Relaxed structures: Pm-3m LuMg(110) on P213 RuSi(110)

3 cells of LuMg(110) on 2 of RuSi(110), with [1-11] along [1-10]; the film is strained by +3.5% and +3.5% in the plane and −1.6% along its normal. The learned potential PET-MAD placed the film on the substrate, for up to three pairs of terminations. DFT then relaxed up to 6 Å on each side of the interface, with the rest of the substrate held and the rest of the film rigid, and the same atoms of each slab alone.

The interface (15 Lu, 15 Mg, 56 Ru and 56 Si atoms), relaxed in r2SCAN+rVV10:
142
Lattice="0 6.6485 0 -9.4023 0 0 0 0 48" pbc="T T F"
Si -6.559 3.233 6.803
Si -1.858 3.233 6.803
Ru -8.878 2.634 7.326
Ru -4.176 2.634 7.326
Si -7.508 0.644 7.475
Si -2.806 0.644 7.475
Ru -5.184 0.105 8.073
Ru -0.482 0.105 8.073
Ru -7.497 4.997 8.198
Ru -2.796 4.997 8.198
Si -5.087 4.452 8.74
Si -0.386 4.452 8.74
Ru -6.482 2.418 9.013
Ru -1.78 2.418 9.013
Si -8.963 1.733 9.54
Si -4.262 1.733 9.54
Si -6.613 6.608 9.989
Si -1.912 6.608 9.989
Si -7.447 3.952 10.581
Si -2.746 3.952 10.581
Ru -8.857 5.855 10.585
Ru -4.156 5.855 10.585
Ru -5.256 3.335 11.397
Ru -0.555 3.335 11.397
Ru -7.604 1.663 11.472
Ru -2.903 1.663 11.472
Si -5.114 1.078 12.244
Si -0.413 1.078 12.244
Ru -6.487 5.785 12.244
Ru -1.786 5.785 12.244
Si -8.99 4.986 12.827
Si -4.288 4.986 12.827
Si -6.639 3.324 13.322
Si -1.938 3.324 13.322
Si -7.465 0.584 13.906
Si -2.763 0.584 13.906
Ru -8.838 2.525 13.906
Ru -4.136 2.525 13.906
Ru -5.266 0 14.705
Ru -0.565 0 14.705
Ru -7.616 4.986 14.769
Ru -2.915 4.986 14.769
Ru -6.487 2.461 15.568
Ru -1.786 2.461 15.568
Si -5.114 4.403 15.568
Si -0.413 4.403 15.568
Si -8.99 1.662 16.152
Si -4.288 1.662 16.152
Si -6.639 0 16.646
Si -1.938 0 16.646
Si -7.465 3.908 17.23
Si -2.763 3.908 17.23
Ru -8.838 5.85 17.23
Ru -4.136 5.85 17.23
Ru -5.266 3.324 18.029
Ru -0.565 3.324 18.029
Ru -7.616 1.662 18.094
Ru -2.915 1.662 18.094
Si -5.114 1.078 18.892
Si -0.413 1.078 18.892
Ru -6.487 5.785 18.892
Ru -1.786 5.785 18.892
Si -8.99 4.986 19.476
Si -4.288 4.986 19.476
Si -6.639 3.324 19.971
Si -1.938 3.324 19.971
Si -7.465 0.584 20.554
Si -2.763 0.584 20.554
Ru -8.838 2.525 20.554
Ru -4.136 2.525 20.554
Ru -5.266 0 21.353
Ru -0.565 0 21.353
Ru -7.616 4.986 21.418
Ru -2.915 4.986 21.418
Ru -6.487 2.461 22.216
Ru -1.786 2.461 22.216
Si -5.114 4.403 22.216
Si -0.413 4.403 22.216
Si -8.99 1.662 22.8
Si -4.288 1.662 22.8
Si -6.639 0 23.295
Si -1.938 0 23.295
Si -7.465 3.908 23.879
Si -2.763 3.908 23.879
Ru -8.838 5.85 23.879
Ru -4.136 5.85 23.879
Ru -5.243 3.33 24.641
Ru -7.606 1.66 24.729
Ru -2.901 1.651 24.708
Ru -0.562 3.329 24.659
Si -5.099 1.059 25.514
Si -0.42 1.056 25.527
Ru -6.494 5.765 25.519
Ru -1.803 5.766 25.54
Si -8.969 5.032 26.157
Si -4.241 5.01 26.168
Si -6.642 3.397 26.533
Si -1.886 3.354 26.635
Ru -8.843 2.562 27.129
Ru -4.063 2.558 27.086
Si -7.467 0.541 27.269
Si -2.729 0.528 27.327
Ru -5.196 0.031 27.916
Ru -0.481 6.636 27.979
Ru -7.569 4.942 28.132
Ru -2.876 4.916 28.184
Ru -6.481 2.454 28.703
Si -0.448 4.293 28.677
Si -5.182 4.508 28.846
Ru -1.804 2.337 28.941
Si -4.285 1.74 29.207
Si -8.825 1.668 29.306
Lu -6.536 0.301 30.402
Mg -3.361 6.557 30.642
Lu -0.393 6.048 30.836
Mg -7.07 3.86 30.873
Lu -3.52 3.557 31.011
Mg -0.531 2.744 31.387
Mg -5.413 2.405 33.427
Mg -8.32 0.629 33.452
Mg -2.028 4.749 33.525
Lu -5.212 5.713 33.507
Lu -2.227 1.358 33.593
Lu -8.372 3.983 33.747
Mg -3.682 0.388 36.14
Lu -6.816 1.496 36.14
Mg -0.548 2.604 36.14
Lu -3.682 3.712 36.14
Mg -6.816 4.82 36.14
Lu -0.548 5.928 36.14
Mg -8.387 0.388 38.641
Mg -5.253 2.604 38.641
Mg -2.118 4.82 38.641
Lu -2.117 1.495 38.743
Lu -8.385 3.711 38.743
Lu -5.251 5.928 38.743
Lu -6.819 1.496 41.102
Lu -3.685 3.712 41.102
Lu -0.55 5.928 41.102
Mg -3.686 0.389 41.288
Mg -0.552 2.605 41.288
Mg -6.82 4.821 41.288

The strained slab of Pm-3m LuMg(110) alone (15 Lu and 15 Mg atoms), relaxed in r2SCAN+rVV10:
30
Lattice="0 6.6485 0 -9.4023 0 0 0 0 24" pbc="T T F"
Mg -3.59 0.409 6.779
Mg -0.456 2.626 6.779
Mg -6.724 4.842 6.779
Lu -6.724 1.517 7.021
Lu -3.59 3.733 7.021
Lu -0.456 5.95 7.021
Lu -2.025 1.519 9.362
Lu -8.293 3.735 9.362
Lu -5.159 5.951 9.362
Mg -8.293 0.411 9.492
Mg -5.159 2.627 9.492
Mg -2.025 4.843 9.492
Mg -3.595 0.415 11.999
Lu -6.729 1.523 11.999
Mg -0.461 2.631 11.999
Lu -3.595 3.739 11.999
Mg -6.729 4.847 11.999
Lu -0.461 5.956 11.999
Mg -8.3 0.415 14.5
Mg -5.166 2.631 14.5
Mg -2.031 4.848 14.5
Lu -2.03 1.523 14.602
Lu -8.298 3.739 14.602
Lu -5.164 5.955 14.602
Lu -6.732 1.524 16.962
Lu -3.598 3.74 16.962
Lu -0.464 5.956 16.962
Mg -3.599 0.416 17.148
Mg -0.465 2.632 17.148
Mg -6.733 4.848 17.148
